Relaxed structures: Pnma MoO3(100) on R-3m KLaS2(10-14)

5 cells of MoO3(100) on 2 of KLaS2(10-14), with [02-1] along [1-210]; the film is strained by +4.5% and −0.2% in the plane and −2.7% along its normal. The learned potential PET-MAD placed the film on the substrate, for up to three pairs of terminations. DFT then relaxed up to 6 Å on each side of the interface, with the rest of the substrate held and the rest of the film rigid, and the same atoms of each slab alone.

The interface (12 K, 12 La, 30 Mo, 90 O and 24 S atoms), relaxed in r2SCAN+rVV10:
168
Lattice="8.5438 0 0 0 8.7787 0 0 0 50.4" pbc="T T F"
S 0 0.869 6.585
S 4.272 0.869 6.585
K 2.138 7.196 6.639
K 6.409 7.196 6.639
La 2.136 2.693 6.827
La 6.408 2.693 6.827
S 4.269 4.708 6.864
S 8.541 4.708 6.864
S 2.134 2.88 9.625
S 6.406 2.88 9.625
K 4.269 0.458 9.742
K 8.541 0.458 9.742
La 4.27 4.882 9.725
La 8.542 4.882 9.725
S 2.131 6.835 9.886
S 6.402 6.835 9.886
S 0 4.967 12.637
S 4.272 4.967 12.637
K 2.136 2.542 12.793
K 6.408 2.542 12.793
La 2.136 6.931 12.793
La 6.408 6.931 12.793
S 0 0.118 12.949
S 4.272 0.118 12.949
S 2.136 7.046 15.697
S 6.408 7.046 15.697
La 0 0.232 15.854
La 4.272 0.232 15.854
K 0 4.621 15.854
K 4.272 4.621 15.854
S 2.136 2.196 16.01
S 6.408 2.196 16.01
S 0 0.326 18.765
S 4.269 0.324 18.765
La 2.135 2.279 18.93
La 6.403 2.275 18.935
K 2.134 6.69 18.886
K 6.402 6.693 18.91
S 4.272 4.249 19.09
S 8.534 4.251 19.052
S 6.423 2.429 21.796
S 2.152 2.468 21.782
La 8.512 4.415 21.925
La 4.265 4.409 21.966
S 2.073 6.279 21.953
S 6.36 6.275 22.006
K 4.283 8.73 22.311
K 8.509 8.774 22.282
O 4.686 3.463 24.428
O 1.197 1.452 24.499
O 8.267 5.011 24.46
O 3.367 6.902 24.528
O 6.538 8.645 24.471
Mo 6.418 0.018 26.144
Mo 4.703 3.512 26.128
Mo 8.141 5.245 26.141
Mo 1.289 1.727 26.157
Mo 3.029 7.009 26.176
O 5.648 1.602 26.281
O 0.536 3.305 26.328
O 7.379 6.816 26.258
O 2.254 8.582 26.316
O 3.96 5.077 26.399
O 8.213 0.664 26.645
O 3.109 2.429 26.558
O 6.521 4.184 26.568
O 1.412 5.938 26.563
O 4.859 7.73 26.648
O 1.445 1.468 28.388
O 4.857 3.235 28.393
O 8.275 4.993 28.365
O 3.156 6.746 28.394
O 6.578 8.5 28.409
O 4.033 0.587 28.67
O 7.443 2.337 28.668
O 2.314 4.089 28.659
O 5.743 5.841 28.663
O 0.615 7.589 28.665
Mo 8.399 0.372 28.872
Mo 3.269 2.143 28.872
Mo 6.677 3.892 28.871
Mo 1.557 5.653 28.871
Mo 4.992 7.406 28.872
O 8.307 0.543 30.53
O 3.181 2.299 30.53
O 6.598 4.055 30.53
O 1.472 5.81 30.53
O 4.889 7.566 30.53
O 5.742 1.42 31.087
O 0.616 3.176 31.087
O 4.034 4.931 31.087
O 7.451 6.687 31.087
O 2.325 8.443 31.087
Mo 5.826 1.252 32.751
Mo 0.7 3.008 32.751
Mo 4.118 4.764 32.751
Mo 7.535 6.519 32.751
Mo 2.409 8.275 32.751
O 1.435 1.436 32.955
O 4.852 3.192 32.955
O 8.27 4.948 32.955
O 3.143 6.704 32.955
O 6.561 8.459 32.955
O 3.989 0.601 33.218
O 7.407 2.357 33.218
O 2.281 4.112 33.218
O 5.698 5.868 33.218
O 0.572 7.624 33.218
O 5.675 1.534 35.024
O 0.548 3.29 35.024
O 3.966 5.046 35.024
O 7.383 6.801 35.024
O 2.257 8.557 35.024
O 8.224 0.694 35.287
O 3.098 2.45 35.287
O 6.516 4.206 35.287
O 1.389 5.962 35.287
O 4.807 7.717 35.287
Mo 3.839 0.881 35.49
Mo 7.257 2.637 35.49
Mo 2.13 4.393 35.49
Mo 5.548 6.149 35.49
Mo 0.421 7.904 35.49
O 3.927 0.716 37.155
O 7.344 2.472 37.155
O 2.218 4.227 37.155
O 5.636 5.983 37.155
O 0.509 7.739 37.155
O 1.362 1.595 37.708
O 4.78 3.35 37.708
O 8.197 5.106 37.708
O 3.071 6.862 37.708
O 6.489 8.617 37.708
Mo 1.281 1.754 39.371
Mo 4.698 3.51 39.371
Mo 8.116 5.266 39.371
Mo 2.99 7.021 39.371
Mo 6.407 8.777 39.371
O 5.64 1.55 39.579
O 0.513 3.306 39.579
O 3.931 5.062 39.579
O 7.349 6.817 39.579
O 2.222 8.573 39.579
O 8.223 0.653 39.833
O 3.097 2.409 39.833
O 6.514 4.165 39.833
O 1.388 5.921 39.833
O 4.806 7.676 39.833
O 1.412 1.485 41.654
O 4.829 3.241 41.654
O 8.247 4.997 41.654
O 3.121 6.753 41.654
O 6.538 8.508 41.654
O 3.997 0.575 41.927
O 7.415 2.33 41.927
O 2.289 4.086 41.927
O 5.706 5.842 41.927
O 0.58 7.598 41.927
Mo 8.384 0.389 42.126
Mo 3.257 2.145 42.126
Mo 6.675 3.901 42.126
Mo 1.549 5.656 42.126
Mo 4.966 7.412 42.126
O 8.284 0.552 43.781
O 3.158 2.308 43.781
O 6.576 4.064 43.781
O 1.449 5.82 43.781
O 4.867 7.575 43.781

The strained slab of Pnma MoO3(100) alone (30 Mo and 90 O atoms), relaxed in r2SCAN+rVV10:
120
Lattice="8.5438 0 0 0 8.7787 0 0 0 33.6" pbc="T T F"
O 1.378 1.587 7.149
O 4.795 3.343 7.149
O 8.213 5.099 7.149
O 3.086 6.855 7.149
O 6.504 8.61 7.149
Mo 1.295 1.751 8.805
Mo 4.712 3.506 8.805
Mo 8.13 5.262 8.805
Mo 3.004 7.018 8.805
Mo 6.421 8.774 8.805
O 5.657 1.552 9.009
O 0.53 3.308 9.009
O 3.948 5.063 9.009
O 7.365 6.819 9.009
O 2.239 8.575 9.009
O 8.244 0.645 9.268
O 3.118 2.401 9.268
O 6.535 4.157 9.268
O 1.409 5.912 9.268
O 4.827 7.668 9.268
O 1.438 1.468 11.089
O 4.855 3.223 11.089
O 8.273 4.979 11.089
O 3.147 6.734 11.089
O 6.564 8.491 11.089
O 4.023 0.562 11.344
O 7.44 2.318 11.344
O 2.314 4.074 11.344
O 5.731 5.829 11.344
O 0.605 7.585 11.344
Mo 8.392 0.362 11.553
Mo 3.266 2.118 11.553
Mo 6.683 3.873 11.553
Mo 1.557 5.629 11.553
Mo 4.975 7.385 11.553
O 8.308 0.53 13.212
O 3.182 2.285 13.212
O 6.599 4.041 13.212
O 1.473 5.797 13.212
O 4.891 7.553 13.212
O 5.744 1.406 13.769
O 0.617 3.162 13.769
O 4.035 4.918 13.769
O 7.452 6.673 13.769
O 2.326 8.429 13.769
Mo 5.827 1.239 15.433
Mo 0.701 2.994 15.433
Mo 4.119 4.75 15.433
Mo 7.536 6.506 15.433
Mo 2.41 8.262 15.433
O 1.436 1.423 15.637
O 4.853 3.179 15.637
O 8.271 4.934 15.637
O 3.145 6.69 15.637
O 6.562 8.446 15.637
O 3.99 0.587 15.9
O 7.408 2.343 15.9
O 2.282 4.099 15.9
O 5.699 5.854 15.9
O 0.573 7.61 15.9
O 5.676 1.521 17.706
O 0.55 3.276 17.706
O 3.967 5.032 17.706
O 7.385 6.788 17.706
O 2.258 8.544 17.706
O 8.225 0.681 17.969
O 3.099 2.437 17.969
O 6.517 4.192 17.969
O 1.39 5.948 17.969
O 4.808 7.704 17.969
Mo 3.84 0.868 18.172
Mo 7.258 2.624 18.172
Mo 2.131 4.379 18.172
Mo 5.549 6.135 18.172
Mo 0.423 7.891 18.172
O 3.928 0.702 19.837
O 7.346 2.458 19.837
O 2.219 4.214 19.837
O 5.637 5.97 19.837
O 0.51 7.725 19.837
O 1.363 1.581 20.39
O 4.781 3.337 20.39
O 8.198 5.093 20.39
O 3.072 6.848 20.39
O 6.49 8.604 20.39
Mo 1.282 1.74 22.053
Mo 4.699 3.496 22.053
Mo 8.117 5.252 22.053
Mo 2.991 7.008 22.053
Mo 6.408 8.763 22.053
O 5.641 1.537 22.261
O 0.515 3.292 22.261
O 3.932 5.048 22.261
O 7.35 6.804 22.261
O 2.223 8.559 22.261
O 8.224 0.64 22.515
O 3.098 2.396 22.515
O 6.516 4.151 22.515
O 1.389 5.907 22.515
O 4.807 7.663 22.515
O 1.413 1.472 24.336
O 4.83 3.228 24.336
O 8.248 4.983 24.336
O 3.122 6.739 24.336
O 6.539 8.495 24.336
O 3.998 0.561 24.609
O 7.416 2.317 24.609
O 2.29 4.073 24.609
O 5.707 5.828 24.609
O 0.581 7.584 24.609
Mo 8.385 0.376 24.808
Mo 3.259 2.131 24.808
Mo 6.676 3.887 24.808
Mo 1.55 5.643 24.808
Mo 4.967 7.399 24.808
O 8.286 0.539 26.463
O 3.159 2.295 26.463
O 6.577 4.051 26.463
O 1.45 5.806 26.463
O 4.868 7.562 26.463
